Relaxed crystal structures

CsFeP2O7 (P21/c), relaxed in r2SCAN+U:
{"group": "P2_1/c", "cell": {"a": 7.714, "b": 9.997, "c": 8.427, "beta": 104.8}, "sites": [["Cs", "4e", 0.1964, 0.2049, 0.0391], ["Fe", "4e", 0.2404, 0.6008, 0.2583], ["P", "4e", 0.1315, 0.5926, 0.8339], ["P", "4e", 0.4235, 0.6259, 0.6815], ["O", "4e", 0.0116, 0.5005, 0.2654], ["O", "4e", 0.0941, 0.735, 0.7697], ["O", "4e", 0.158, 0.5807, 0.0162], ["O", "4e", 0.3178, 0.5467, 0.7963], ["O", "4e", 0.3189, 0.6005, 0.5067], ["O", "4e", 0.3892, 0.0666, 0.7729], ["O", "4e", 0.4331, 0.7272, 0.232]]}

Fe2O3 (P21/c), relaxed in r2SCAN+U:
{"group": "P2_1/c", "cell": {"a": 9.915, "b": 5.054, "c": 13.778, "beta": 116.62}, "sites": [["Fe", "4e", 0.2543, 0.245, 0.2777], ["Fe", "4e", 0.2556, 0.2517, 0.0663], ["Fe", "4e", 0.0911, 0.7571, 0.0596], ["Fe", "4e", 0.0805, 0.75, 0.845], ["Fe", "4e", 0.4184, 0.7468, 0.2866], ["Fe", "4e", 0.412, 0.7498, 0.4929], ["O", "4e", 0.2654, 0.5959, 0.3408], ["O", "4e", 0.2586, 0.9444, 0.1721], ["O", "4e", 0.2356, 0.5999, 0.9987], ["O", "4e", 0.0786, 0.088, 0.2752], ["O", "4e", 0.0829, 0.3976, 0.1074], ["O", "4e", 0.0874, 0.0556, 0.9529], ["O", "4e", 0.4195, 0.0512, 0.3915], ["O", "4e", 0.3997, 0.4048, 0.217], ["O", "4e", 0.4316, 0.0924, 0.0614]]}
